Relaxed structures from a DFT study of H2O adsorbed on AlN(10-10), with one F on each top Al and one H on each top N

They can include metastable forms and reference structures, such as a clean host or a free molecule. Learned potentials proposed many of the starting structures, and made any amorphous part.

A slab (Al48F12H14N48O), relaxed in r2SCAN+rVV10 with the first 60 atoms held:
123
Lattice="10.556 0 0 -4.6852 8.7729 0 0 0 29" pbc="T T F"
F 1.662 0.183 5
F 4.399 1.645 5
F 7.137 3.107 5
F -0.681 4.57 5
F 2.057 6.031 5
F 4.794 7.494 5
H 8.136 1.237 5.637
H 0.318 2.699 5.636
H 3.056 4.161 5.636
H 5.794 5.623 5.637
H -2.025 7.085 5.637
H 0.713 8.548 5.637
Al 1.38 0.71 6.552
N 8.307 0.917 6.597
Al 4.118 2.172 6.552
N 0.489 2.379 6.597
Al 6.856 3.635 6.552
N 3.227 3.841 6.597
Al -0.963 5.097 6.552
N 5.964 5.304 6.597
Al 1.775 6.559 6.552
N -1.854 6.766 6.597
Al 4.513 8.021 6.552
N 0.884 8.228 6.597
Al 6.636 0.751 7.45
Al -1.182 2.213 7.45
Al 1.556 3.675 7.45
Al 4.294 5.137 7.45
Al -3.524 6.599 7.45
Al -0.787 8.061 7.45
N 3.015 0.944 7.467
N 5.753 2.406 7.467
N -2.066 3.868 7.467
N 0.672 5.33 7.467
N 3.41 6.792 7.467
N -4.408 8.254 7.467
Al 0 0 9.25
N 6.924 0.213 9.236
Al 2.738 1.462 9.25
N -0.894 1.675 9.236
Al 5.476 2.924 9.25
N 1.843 3.137 9.236
Al -2.342 4.386 9.25
N 4.581 4.599 9.236
Al 0.395 5.848 9.25
N -3.237 6.062 9.236
Al 3.133 7.311 9.25
N -0.499 7.524 9.236
Al 5.278 0.001 10.14
Al 8.015 1.463 10.14
Al 0.197 2.925 10.14
Al 2.935 4.387 10.14
Al 5.673 5.849 10.14
Al -2.146 7.311 10.14
N 1.646 0.213 10.15
N 4.383 1.675 10.15
N 7.121 3.137 10.151
N -0.697 4.6 10.151
N 2.041 6.062 10.15
N 4.779 7.524 10.15
Al 1.367 0.731 11.939
N 8.293 0.945 11.931
Al 4.107 2.195 11.939
N 0.474 2.406 11.93
Al 6.844 3.656 11.941
N 3.213 3.869 11.93
Al -0.974 5.118 11.94
N 5.949 5.331 11.931
Al 1.764 6.58 11.939
N -1.869 6.792 11.929
Al 4.501 8.043 11.94
N 0.871 8.255 11.929
Al 6.646 0.734 12.83
N 3.014 0.945 12.834
Al -1.171 2.193 12.832
N 5.753 2.409 12.845
Al 1.568 3.653 12.83
N -2.066 3.868 12.843
Al 4.304 5.117 12.832
N 0.673 5.328 12.84
Al -3.516 6.582 12.83
N 3.41 6.792 12.843
Al -0.777 8.044 12.825
N 6.145 8.256 12.845
Al -0.01 0.022 14.633
N 6.926 0.214 14.613
Al 2.731 1.475 14.622
N -0.894 1.678 14.62
Al 5.463 2.944 14.633
N 1.845 3.134 14.616
Al -2.355 4.408 14.625
N 4.579 4.6 14.62
Al 0.384 5.87 14.62
N 7.317 6.06 14.613
Al 3.122 7.332 14.625
N -0.498 7.521 14.607
N 1.657 0.183 15.461
Al 8.024 1.444 15.527
N 4.402 1.649 15.462
Al 0.208 2.91 15.527
N 7.136 3.114 15.483
Al 2.941 4.369 15.527
N -0.684 4.578 15.473
Al 5.683 5.832 15.527
N 2.052 6.039 15.473
Al -2.134 7.296 15.518
N 4.79 7.498 15.483
Al 0.599 8.756 15.518
H 1.597 0.485 16.445
H 4.184 1.867 16.445
H 6.964 3.433 16.442
H -0.852 4.896 16.434
H 1.881 6.356 16.434
H 4.619 7.819 16.442
F 8.304 0.927 17.086
F 0.47 2.469 17.113
F 3.163 3.907 17.113
F 5.958 5.311 17.086
F -1.853 6.777 17.078
F 0.874 8.234 17.078
O 2.906 1.142 17.911
H 2.482 1.932 18.266
H 3.19 0.606 18.658
